Relaxed structures from a DFT study of Ti on Ru's site at the I1 stacking fault on (0001) in Ru (P63/mmc)

They can include metastable forms and reference structures, such as a clean host or a free molecule. Learned potentials proposed many of the starting structures, and made any amorphous part.

A guest at one site (Ru131Ti), relaxed in r2SCAN:
132
Lattice="8.1128 -4.6839 0 0 9.3679 0 -1.3521 0.7807 23.4827" pbc="T T T"
Ru 6.768 -3.907 2.106
Ru 2.711 -1.566 2.105
Ru 5.417 -1.566 2.104
Ru 1.359 0.777 2.116
Ru 4.063 0.777 2.105
Ru 6.768 0.776 2.108
Ru 0.007 3.118 2.106
Ru 2.712 3.119 2.104
Ru 5.414 3.119 2.106
Ru 1.359 5.461 2.106
Ru 4.064 5.46 2.108
Ru 0.008 7.802 2.104
Ru 4.063 -2.346 4.243
Ru 6.766 -2.345 4.249
Ru 0.006 -0.003 4.245
Ru 2.711 -0.004 4.243
Ru 5.415 -0.003 4.243
Ru 1.358 2.338 4.245
Ru 6.766 2.337 4.243
Ru 0.006 4.682 4.243
Ru 2.711 4.682 4.243
Ru 5.413 4.68 4.243
Ru 4.063 2.338 4.25
Ru 1.358 7.022 4.25
Ru 6.766 -3.903 6.369
Ru 5.417 -1.566 6.38
Ru 1.359 0.777 6.389
Ru 4.064 0.78 6.371
Ru 6.767 0.777 6.378
Ru 0.003 3.118 6.369
Ru 2.714 3.118 6.369
Ru 5.413 3.118 6.38
Ru 1.358 5.463 6.38
Ru 4.063 5.461 6.378
Ru 0.009 7.801 6.369
Ru 2.709 7.8 6.371
Ru 4.061 -2.343 8.48
Ru 6.773 -2.349 8.493
Ru 2.712 -0.005 8.478
Ru 5.411 -0.004 8.48
Ru 1.356 2.345 8.481
Ru 4.053 2.336 8.493
Ru 6.765 2.341 8.48
Ru 0.007 4.68 8.479
Ru 2.707 4.68 8.48
Ru 5.416 4.68 8.479
Ru 1.356 7.032 8.493
Ru -0.001 9.363 8.481
Ru 5.409 -1.561 10.656
Ti 1.352 0.781 10.656
Ru 4.097 0.782 10.658
Ru 6.76 0.779 10.656
Ru 5.409 3.123 10.656
Ru -0.019 3.159 10.655
Ru 2.726 3.161 10.656
Ru 1.352 5.465 10.656
Ru 4.058 5.467 10.656
Ru 6.72 5.463 10.655
Ru -0.022 7.768 10.656
Ru 2.724 7.771 10.658
Ru 5.406 -3.119 12.833
Ru 4.044 -0.774 12.819
Ru 6.756 -0.78 12.833
Ru -0.008 1.566 12.835
Ru 2.705 1.566 12.832
Ru 5.402 1.565 12.833
Ru 1.348 3.898 12.82
Ru 4.052 3.904 12.833
Ru 6.764 3.909 12.82
Ru -0.003 6.249 12.833
Ru 2.697 6.249 12.833
Ru 1.349 8.585 12.832
Ru 2.702 -1.556 14.944
Ru 5.401 -1.557 14.933
Ru 1.345 0.784 14.924
Ru 4.051 0.781 14.944
Ru 6.754 0.784 14.935
Ru -0.005 3.129 14.942
Ru 2.695 3.129 14.944
Ru 5.404 3.127 14.933
Ru 1.346 5.466 14.933
Ru 4.05 5.469 14.935
Ru 6.753 5.466 14.942
Ru -0.01 7.811 14.944
Ru 5.402 -3.119 17.07
Ru 1.346 -0.777 17.068
Ru 4.051 -0.777 17.064
Ru 6.754 -0.777 17.07
Ru -0.007 1.565 17.07
Ru 2.698 1.565 17.068
Ru 5.404 1.565 17.07
Ru 1.346 3.907 17.063
Ru 4.051 3.908 17.07
Ru 6.755 3.907 17.063
Ru -0.007 6.248 17.07
Ru 2.698 6.247 17.07
Ru 6.754 -3.9 19.208
Ru 2.697 -1.557 19.207
Ru 5.4 -1.557 19.209
Ru 1.346 0.784 19.197
Ru 4.049 0.784 19.207
Ru 6.753 0.785 19.205
Ru -0.006 3.127 19.208
Ru 2.697 3.127 19.209
Ru 5.403 3.127 19.207
Ru 1.346 5.468 19.207
Ru 4.049 5.469 19.205
Ru -0.008 7.811 19.209
Ru 5.407 -3.122 21.333
Ru 1.35 -0.778 21.336
Ru 4.054 -0.779 21.334
Ru 6.759 -0.78 21.333
Ru -0.001 1.562 21.335
Ru 2.701 1.562 21.336
Ru 5.406 1.562 21.336
Ru 1.351 3.904 21.333
Ru 4.054 3.904 21.334
Ru 6.759 3.904 21.333
Ru -0.002 6.247 21.334
Ru 2.702 6.247 21.336
Ru 2.706 -1.562 23.462
Ru 5.411 -1.563 23.462
Ru -1.349 0.78 23.46
Ru 1.353 0.78 23.461
Ru 4.058 0.78 23.462
Ru 0.002 3.12 23.46
Ru 2.706 3.122 23.462
Ru 5.411 3.122 23.462
Ru -1.35 5.463 23.46
Ru 1.354 5.463 23.462
Ru 4.059 5.464 23.46
Ru 0.001 7.806 23.462

A guest at one site (Ru131Ti), relaxed in r2SCAN:
132
Lattice="8.1128 -4.6839 0 0 9.3679 0 -1.3521 0.7807 23.4827" pbc="T T T"
Ru 6.77 -3.908 2.111
Ru 2.712 -1.566 2.102
Ru 5.414 -1.565 2.102
Ru 1.359 0.776 2.108
Ru 4.062 0.777 2.11
Ru 6.767 0.778 2.102
Ru 0.006 3.119 2.108
Ru 2.712 3.119 2.108
Ru 5.417 3.118 2.102
Ru 1.361 5.459 2.111
Ru 4.064 5.462 2.101
Ru 0.006 7.802 2.101
Ru 6.761 -2.352 4.233
Ru 4.062 -2.346 4.243
Ru 2.719 -0.005 4.234
Ru 5.413 -0.003 4.248
Ru 4.068 2.332 4.234
Ru 6.767 2.339 4.243
Ru 0.009 4.688 4.233
Ru 2.708 4.688 4.233
Ru 5.416 4.681 4.248
Ru 1.358 7.021 4.248
Ru -0.002 9.363 4.233
Ru 1.36 2.338 4.262
Ru 6.775 -3.902 6.382
Ru 5.414 -1.564 6.376
Ru 1.358 0.774 6.363
Ru 4.055 0.781 6.381
Ru 6.766 0.777 6.376
Ru 0.005 3.12 6.36
Ru 2.713 3.121 6.363
Ru 5.415 3.12 6.377
Ru 1.358 5.452 6.382
Ru 4.063 5.462 6.376
Ru 0.006 7.802 6.376
Ru 2.71 7.802 6.377
Ru 6.755 -2.353 8.486
Ru 4.061 -2.344 8.488
Ru 2.721 -0.007 8.487
Ru 5.413 -0.003 8.482
Ti 1.355 2.34 8.515
Ru 4.071 2.331 8.487
Ru 6.765 2.339 8.488
Ru 0.006 4.694 8.486
Ru 2.707 4.696 8.486
Ru 5.413 4.681 8.483
Ru 1.357 7.023 8.483
Ru -0.009 9.36 8.486
Ru 6.774 -3.898 10.651
Ru 5.422 -1.547 10.659
Ru 1.348 0.736 10.69
Ru 4.046 0.787 10.652
Ru 6.755 0.762 10.659
Ru -0.033 3.142 10.693
Ru 2.741 3.149 10.69
Ru 5.394 3.135 10.659
Ru 4.059 5.447 10.657
Ru 1.355 5.45 10.651
Ru 0.017 7.813 10.657
Ru 2.686 7.813 10.659
Ru 4.052 -0.777 12.829
Ru 6.756 -0.778 12.83
Ru -0.005 1.562 12.831
Ru 2.701 1.563 12.83
Ru 5.403 1.563 12.829
Ru 1.349 3.907 12.831
Ru 4.054 3.906 12.83
Ru 6.757 3.907 12.831
Ru -0.003 6.248 12.831
Ru 2.699 6.247 12.831
Ru 5.405 6.246 12.831
Ru 1.348 8.588 12.83
Ru 6.757 -3.898 14.931
Ru 5.402 -1.558 14.932
Ru 1.346 0.786 14.941
Ru 4.048 0.786 14.931
Ru 6.755 0.785 14.932
Ru -0.006 3.126 14.942
Ru 2.696 3.125 14.941
Ru 5.403 3.127 14.934
Ru 1.346 5.465 14.931
Ru 4.052 5.47 14.933
Ru -0.007 7.808 14.933
Ru 2.698 7.809 14.934
Ru 5.403 -3.119 17.07
Ru 1.345 -0.778 17.065
Ru 4.051 -0.777 17.068
Ru 6.754 -0.777 17.067
Ru -0.009 1.565 17.069
Ru 2.7 1.564 17.07
Ru 5.402 1.564 17.068
Ru 1.345 3.909 17.069
Ru 4.05 3.908 17.065
Ru 6.754 3.908 17.067
Ru -0.006 6.249 17.07
Ru 2.697 6.249 17.067
Ru 6.754 -3.9 19.205
Ru 2.697 -1.557 19.206
Ru 5.401 -1.557 19.204
Ru 1.345 0.784 19.205
Ru 4.048 0.785 19.205
Ru 6.754 0.785 19.204
Ru -0.007 3.127 19.208
Ru 2.698 3.127 19.205
Ru 5.401 3.127 19.206
Ru 1.346 5.469 19.205
Ru 4.05 5.469 19.205
Ru -0.007 7.81 19.205
Ru 5.408 -3.121 21.334
Ru 1.35 -0.778 21.331
Ru 4.054 -0.779 21.333
Ru 6.761 -0.781 21.33
Ru -0.002 1.563 21.33
Ru 2.702 1.563 21.333
Ru 5.406 1.562 21.333
Ru 1.349 3.904 21.33
Ru 4.053 3.904 21.331
Ru 6.758 3.905 21.333
Ru -0.002 6.245 21.334
Ru 2.702 6.246 21.333
Ru 2.706 -1.563 23.46
Ru 5.412 -1.563 23.458
Ru -1.35 0.781 23.458
Ru 1.355 0.781 23.459
Ru 4.057 0.78 23.459
Ru 0.002 3.121 23.472
Ru 2.706 3.12 23.459
Ru 5.411 3.122 23.46
Ru -1.349 5.463 23.458
Ru 1.352 5.463 23.458
Ru 4.06 5.464 23.459
Ru 0.002 7.804 23.459

A guest at one site (Ru131Ti), relaxed in r2SCAN:
132
Lattice="8.1128 -4.6839 0 0 9.3679 0 -1.3521 0.7807 23.4827" pbc="T T T"
Ru 6.762 -3.903 2.098
Ru 5.416 -1.566 2.106
Ru 1.36 0.776 2.126
Ru 4.069 0.782 2.098
Ru 6.768 0.776 2.102
Ru 0 3.121 2.098
Ru 2.719 3.121 2.096
Ru 5.415 3.119 2.105
Ru 1.359 5.461 2.105
Ru 4.064 5.46 2.102
Ru 0.009 7.795 2.096
Ru 2.709 7.795 2.098
Ru 4.064 -2.344 4.245
Ru 6.77 -2.348 4.249
Ru 2.716 -0.007 4.224
Ru 5.414 -0.005 4.245
Ru 1.36 2.344 4.224
Ru 4.058 2.336 4.249
Ru 6.765 2.34 4.244
Ru 0.009 4.681 4.244
Ru 2.708 4.681 4.244
Ru 5.415 4.678 4.244
Ru 1.358 7.028 4.249
Ru 0.002 9.36 4.224
Ru 6.756 -3.898 6.379
Ru 5.413 -1.564 6.378
Ti 1.358 0.777 6.402
Ru 4.073 0.786 6.38
Ru 6.767 0.777 6.382
Ru -0.006 3.124 6.379
Ru 2.724 3.123 6.378
Ru 5.416 3.12 6.379
Ru 1.358 5.459 6.379
Ru 4.063 5.461 6.382
Ru 0.009 7.789 6.378
Ru 2.708 7.79 6.38
Ru 4.063 -2.342 8.489
Ru 6.769 -2.347 8.484
Ru 2.712 -0.004 8.506
Ru 5.412 -0.006 8.489
Ru 1.357 2.346 8.505
Ru 4.056 2.338 8.483
Ru 6.763 2.341 8.489
Ru 0.007 4.683 8.488
Ru 2.706 4.683 8.489
Ru 5.413 4.679 8.488
Ru 1.356 7.028 8.483
Ru -0.001 9.361 8.505
Ru 1.349 0.782 10.622
Ru 5.406 -1.56 10.656
Ru 4.065 0.781 10.672
Ru 6.76 0.782 10.663
Ru -0.003 3.129 10.672
Ru 2.708 3.132 10.672
Ru 5.41 3.123 10.655
Ru 1.353 5.463 10.655
Ru 4.054 5.464 10.663
Ru 6.754 5.464 10.672
Ru -0.006 7.798 10.672
Ru 2.709 7.799 10.672
Ru 5.405 -3.121 12.828
Ru 1.348 -0.774 12.832
Ru 4.052 -0.778 12.829
Ru 6.758 -0.779 12.828
Ru -0.001 1.562 12.832
Ru 2.697 1.561 12.832
Ru 5.403 1.564 12.828
Ru 1.349 3.905 12.829
Ru 4.052 3.905 12.828
Ru 6.758 3.905 12.829
Ru -0.004 6.248 12.828
Ru 2.699 6.249 12.828
Ru 6.755 -3.899 14.938
Ru 2.697 -1.558 14.937
Ru 5.403 -1.558 14.932
Ru 1.345 0.785 14.933
Ru 4.05 0.785 14.937
Ru 6.754 0.784 14.934
Ru -0.007 3.125 14.938
Ru 2.699 3.126 14.938
Ru 5.403 3.126 14.932
Ru 1.346 5.468 14.932
Ru 4.05 5.469 14.934
Ru -0.005 7.81 14.938
Ru 5.402 -3.119 17.067
Ru 1.346 -0.776 17.067
Ru 4.051 -0.777 17.065
Ru 6.754 -0.777 17.067
Ru -0.005 1.564 17.07
Ru 2.697 1.565 17.067
Ru 5.403 1.564 17.067
Ru 1.346 3.907 17.064
Ru 4.05 3.907 17.067
Ru 6.754 3.906 17.064
Ru -0.007 6.249 17.067
Ru 2.699 6.249 17.067
Ru 6.755 -3.899 19.204
Ru 2.697 -1.557 19.205
Ru 5.401 -1.557 19.203
Ru 1.345 0.785 19.201
Ru 4.049 0.785 19.205
Ru 6.754 0.785 19.204
Ru -0.007 3.125 19.204
Ru 2.698 3.126 19.205
Ru 5.402 3.127 19.202
Ru 1.345 5.469 19.202
Ru 4.049 5.468 19.204
Ru -0.007 7.811 19.205
Ru 5.407 -3.121 21.33
Ru 1.349 -0.779 21.331
Ru 4.055 -0.78 21.331
Ru 6.759 -0.78 21.33
Ru -0.001 1.562 21.341
Ru 2.701 1.563 21.331
Ru 5.407 1.562 21.332
Ru 1.351 3.903 21.33
Ru 4.054 3.905 21.331
Ru 6.76 3.905 21.33
Ru -0.002 6.247 21.331
Ru 2.703 6.246 21.332
Ru 2.707 -1.564 23.457
Ru 5.412 -1.563 23.462
Ru -1.35 0.78 23.462
Ru 1.353 0.78 23.461
Ru 4.06 0.78 23.457
Ru 0.002 3.121 23.462
Ru 2.706 3.12 23.463
Ru 5.41 3.121 23.456
Ru -1.351 5.465 23.456
Ru 1.355 5.464 23.456
Ru 4.057 5.464 23.456
Ru 0.003 7.807 23.463

A guest at one site (Ru131Ti), relaxed in r2SCAN:
132
Lattice="8.1128 -4.6839 0 0 9.3679 0 -1.3521 0.7807 23.4827" pbc="T T T"
Ru 6.755 -3.899 2.107
Ru 5.415 -1.565 2.108
Ti 1.359 0.777 2.112
Ru 4.077 0.785 2.108
Ru 6.768 0.776 2.108
Ru -0.007 3.125 2.107
Ru 2.726 3.126 2.108
Ru 5.417 3.119 2.107
Ru 1.359 5.459 2.107
Ru 4.064 5.461 2.108
Ru 0.008 7.786 2.108
Ru 2.711 7.787 2.108
Ru 6.772 -2.348 4.243
Ru 4.057 2.336 4.243
Ru 1.358 7.028 4.243
Ru 4.064 -2.344 4.252
Ru 2.717 -0.007 4.269
Ru 5.414 -0.005 4.252
Ru 1.36 2.344 4.267
Ru 6.766 2.34 4.252
Ru 0.009 4.68 4.251
Ru 2.709 4.681 4.252
Ru 5.416 4.678 4.251
Ru 0.002 9.36 4.267
Ru 6.763 -3.9 6.39
Ru 5.416 -1.566 6.38
Ru 1.359 0.777 6.368
Ru 4.068 0.784 6.391
Ru 6.768 0.777 6.386
Ru -0.001 3.119 6.39
Ru 2.718 3.118 6.392
Ru 5.414 3.119 6.38
Ru 1.358 5.462 6.38
Ru 4.064 5.46 6.386
Ru 0.01 7.797 6.392
Ru 2.707 7.795 6.391
Ru 4.062 -2.345 8.491
Ru 6.766 -2.345 8.487
Ru 0.003 -0.002 8.489
Ru 2.708 -0.002 8.488
Ru 5.414 -0.003 8.491
Ru 1.356 2.34 8.489
Ru 4.06 2.34 8.486
Ru 6.765 2.339 8.491
Ru 0.004 4.682 8.492
Ru 2.709 4.682 8.491
Ru 5.412 4.681 8.492
Ru 1.356 7.024 8.486
Ru 1.355 0.779 10.644
Ru 2.703 -1.56 10.662
Ru 5.409 -1.561 10.662
Ru 4.055 0.781 10.662
Ru 6.762 0.78 10.656
Ru 0 3.125 10.662
Ru 2.704 3.122 10.663
Ru 5.409 3.125 10.658
Ru 1.351 5.463 10.658
Ru 4.057 5.464 10.656
Ru 6.759 5.463 10.662
Ru 0 7.807 10.663
Ru 5.405 -3.121 12.827
Ru 1.347 -0.777 12.827
Ru 4.053 -0.779 12.826
Ru 6.757 -0.778 12.827
Ru -0.003 1.563 12.829
Ru 2.699 1.564 12.827
Ru 5.404 1.563 12.828
Ru 1.349 3.907 12.827
Ru 4.051 3.905 12.828
Ru 6.756 3.904 12.827
Ru -0.005 6.249 12.828
Ru 2.7 6.249 12.828
Ru 6.756 -3.898 14.931
Ru 2.697 -1.557 14.933
Ru 5.402 -1.558 14.932
Ru 1.344 0.785 14.93
Ru 4.049 0.785 14.933
Ru 6.754 0.784 14.932
Ru -0.007 3.124 14.931
Ru 2.697 3.125 14.934
Ru 5.402 3.126 14.932
Ru 1.346 5.468 14.932
Ru 4.05 5.469 14.932
Ru -0.006 7.811 14.934
Ru 5.403 -3.118 17.062
Ru 1.344 -0.777 17.062
Ru 4.05 -0.777 17.062
Ru 6.754 -0.778 17.062
Ru -0.005 1.564 17.076
Ru 2.697 1.566 17.062
Ru 5.402 1.564 17.065
Ru 1.346 3.906 17.061
Ru 4.049 3.907 17.063
Ru 6.755 3.907 17.061
Ru -0.007 6.25 17.063
Ru 2.698 6.249 17.065
Ru 6.753 -3.899 19.204
Ru 5.401 -1.557 19.206
Ru 1.346 0.784 19.203
Ru 4.05 0.785 19.199
Ru 6.753 0.786 19.199
Ru -0.007 3.127 19.204
Ru 2.697 3.126 19.206
Ru 5.401 3.126 19.198
Ru 1.346 5.47 19.198
Ru 4.048 5.469 19.199
Ru -0.007 7.811 19.206
Ru 2.697 7.81 19.199
Ru 5.402 -3.116 21.322
Ru 4.054 -0.779 21.333
Ru 6.752 -0.778 21.322
Ru -0.003 1.563 21.347
Ru 2.707 1.569 21.322
Ru 5.406 1.563 21.329
Ru 1.358 3.905 21.321
Ru 4.054 3.905 21.332
Ru 6.762 3.897 21.321
Ru -0.002 6.247 21.332
Ru 2.702 6.247 21.329
Ru 1.346 8.581 21.322
Ru 1.358 0.777 23.441
Ru 0.003 3.127 23.443
Ru 6.758 5.46 23.443
Ru 2.707 -1.561 23.457
Ru 5.415 -1.565 23.465
Ru 4.057 0.778 23.457
Ru 2.701 3.118 23.465
Ru 5.409 3.123 23.457
Ru -1.348 5.465 23.457
Ru 1.352 5.464 23.457
Ru 4.058 5.461 23.457
Ru 0.002 7.812 23.465

A guest at one site (Ru131Ti), relaxed in r2SCAN:
132
Lattice="8.1128 -4.6839 0 0 9.3679 0 -1.3521 0.7807 23.4827" pbc="T T T"
Ru 6.762 -3.904 2.129
Ru 2.708 -1.563 2.105
Ru 5.414 -1.567 2.112
Ru 1.365 0.781 2.128
Ru 4.063 0.779 2.112
Ru 6.77 0.776 2.112
Ru 0.007 3.114 2.104
Ru 2.713 3.117 2.112
Ru 5.42 3.121 2.104
Ru 1.357 5.46 2.112
Ru 4.064 5.463 2.112
Ru 0.006 7.795 2.128
Ru 4.062 -2.345 4.249
Ru 0.006 -0.004 4.23
Ru 4.063 2.338 4.249
Ru 0.006 4.68 4.249
Ru 6.77 -2.338 4.258
Ru 2.716 -0.009 4.259
Ru 5.414 -0.003 4.253
Ru 1.355 2.346 4.259
Ru 6.759 2.337 4.259
Ru 2.71 4.681 4.253
Ru 5.41 4.674 4.258
Ru 1.366 7.021 4.259
Ru 6.767 -3.907 6.381
Ru 2.711 -1.565 6.381
Ru 5.414 -1.564 6.384
Ru 1.358 0.776 6.38
Ru 4.064 0.777 6.385
Ru 6.766 0.776 6.385
Ru 0.006 3.117 6.38
Ru 2.711 3.12 6.385
Ru 5.416 3.12 6.38
Ru 1.359 5.46 6.385
Ru 4.061 5.461 6.384
Ru 0.007 7.804 6.38
Ru 4.06 -2.344 8.489
Ru 6.766 -2.345 8.49
Ru 0.004 -0.002 8.48
Ru 2.708 -0.002 8.489
Ru 5.413 -0.003 8.488
Ru 1.355 2.34 8.489
Ru 4.062 2.34 8.489
Ru 6.764 2.34 8.489
Ru 0.005 4.68 8.489
Ru 2.709 4.682 8.488
Ru 5.414 4.681 8.49
Ru 1.356 7.023 8.489
Ru 6.762 -3.904 10.662
Ru 2.704 -1.561 10.657
Ru 5.408 -1.561 10.656
Ru 1.352 0.782 10.658
Ru 4.056 0.781 10.658
Ru 6.76 0.782 10.657
Ru 0.001 3.123 10.657
Ru 2.703 3.122 10.657
Ru 5.409 3.121 10.657
Ru 1.352 5.465 10.658
Ru 4.056 5.465 10.656
Ru -0.001 7.806 10.658
Ru 5.407 -3.122 12.824
Ru 1.347 -0.778 12.825
Ru 4.052 -0.778 12.826
Ru 6.757 -0.778 12.827
Ru -0.005 1.564 12.824
Ru 2.699 1.563 12.825
Ru 5.405 1.564 12.826
Ru 1.348 3.905 12.826
Ru 4.052 3.905 12.827
Ru 6.756 3.906 12.824
Ru -0.004 6.249 12.825
Ru 2.7 6.248 12.826
Ru 6.755 -3.9 14.941
Ru 2.697 -1.557 14.93
Ru 5.403 -1.558 14.929
Ru 1.345 0.784 14.93
Ru 4.051 0.784 14.931
Ru 6.755 0.783 14.93
Ru -0.008 3.126 14.93
Ru 2.699 3.126 14.93
Ru 5.402 3.128 14.93
Ru 1.346 5.468 14.931
Ru 4.051 5.468 14.929
Ru -0.006 7.811 14.93
Ru 5.402 -3.119 17.065
Ru 1.345 -0.777 17.066
Ru 4.05 -0.776 17.06
Ru 6.755 -0.779 17.066
Ru -0.005 1.564 17.065
Ru 2.699 1.565 17.06
Ru 5.402 1.564 17.06
Ru 1.347 3.908 17.06
Ru 4.052 3.908 17.066
Ru 6.755 3.906 17.065
Ru -0.005 6.248 17.06
Ru 2.697 6.248 17.06
Ru 6.754 -3.899 19.22
Ru 2.696 -1.557 19.204
Ru 5.404 -1.549 19.193
Ru 1.351 0.779 19.193
Ru 4.049 0.785 19.199
Ru 6.754 0.784 19.204
Ru -0.009 3.134 19.193
Ru 2.698 3.127 19.204
Ru 5.394 3.124 19.193
Ru 1.344 5.469 19.199
Ru 4.043 5.463 19.193
Ru 0.001 7.809 19.193
Ru 5.402 -3.119 21.312
Ru 1.345 -0.777 21.337
Ru 4.053 -0.781 21.33
Ru 6.759 -0.785 21.337
Ru 0.002 1.566 21.313
Ru 2.701 1.565 21.33
Ru 5.408 1.562 21.329
Ru 1.352 3.904 21.329
Ru 4.06 3.907 21.337
Ru 6.757 3.899 21.313
Ru -0.005 6.246 21.33
Ru 2.702 6.249 21.33
Ru 2.707 -1.563 23.461
Ru 5.412 -1.548 23.461
Ti -1.35 0.779 23.47
Ru 1.365 0.771 23.462
Ru 4.058 0.78 23.462
Ru 0 3.136 23.462
Ru 2.704 3.121 23.461
Ru 5.397 3.116 23.462
Ru -1.35 5.466 23.461
Ru 1.354 5.464 23.462
Ru 4.046 5.455 23.461
Ru 0.015 7.8 23.462
